Relaxed point defects in Cd2LiTlTe4 (Pmn21)

Each is one defect in a periodic cell, named by the atoms that it adds and removes. Nearby atoms may have rearranged, and its site needn't be the most stable one. Unless it was free, the lattice is the bulk crystal's, which may come from another functional.

One interstitial Ag atom (AgCd12Li6Te24Tl6), relaxed in r2SCAN+rVV10 with the lattice free:
49
Lattice="9.144 0 0 0 7.9738 7.5286 0 -0.0194 22.6062" pbc="T T T"
Te 2.41 2.628 2.796
Te 6.735 2.628 2.796
Tl 0.001 1.298 3.675
Ag 4.573 1.175 3.82
Li 4.573 3.652 5.322
Te 2.313 5.156 6.517
Te 6.833 5.156 6.517
Te 4.573 1.107 6.594
Te 0.001 1.271 6.558
Li 0.001 6.52 7.267
Cd 2.316 2.481 7.575
Cd 6.83 2.481 7.575
Tl 4.573 6.602 7.639
Te 0.001 6.624 10.034
Te 2.372 2.556 10.379
Te 6.773 2.556 10.379
Te 4.573 6.518 10.496
Cd 2.126 5.225 11.245
Cd 7.02 5.225 11.245
Tl 0.001 1.234 11.314
Li 4.573 1.156 11.274
Te 4.573 1.341 14.02
Te 1.803 5.198 14.045
Te 7.343 5.198 14.045
Te 0.001 1.041 14.177
Tl 4.573 6.006 14.786
Cd 2.203 2.569 15.01
Cd 6.943 2.569 15.01
Li 0.001 6.822 15.212
Te 2.407 2.605 17.848
Te 6.739 2.605 17.848
Te 4.573 6.627 17.753
Te 0.001 6.522 17.863
Li 4.573 1.209 18.792
Tl 0.001 1.442 18.833
Cd 2.374 5.283 18.795
Cd 6.772 5.283 18.795
Te 4.573 1.216 21.542
Te 2.225 5.235 21.627
Te 6.92 5.235 21.627
Te 0.001 1.207 21.696
Tl 4.573 6.604 22.541
Cd 2.327 2.586 22.558
Cd 6.819 2.586 22.558
Li 0.001 6.471 22.581
Te 0.001 6.691 25.308
Te 4.573 6.62 25.431
Cd 2.217 5.307 26.258
Cd 6.928 5.307 26.258
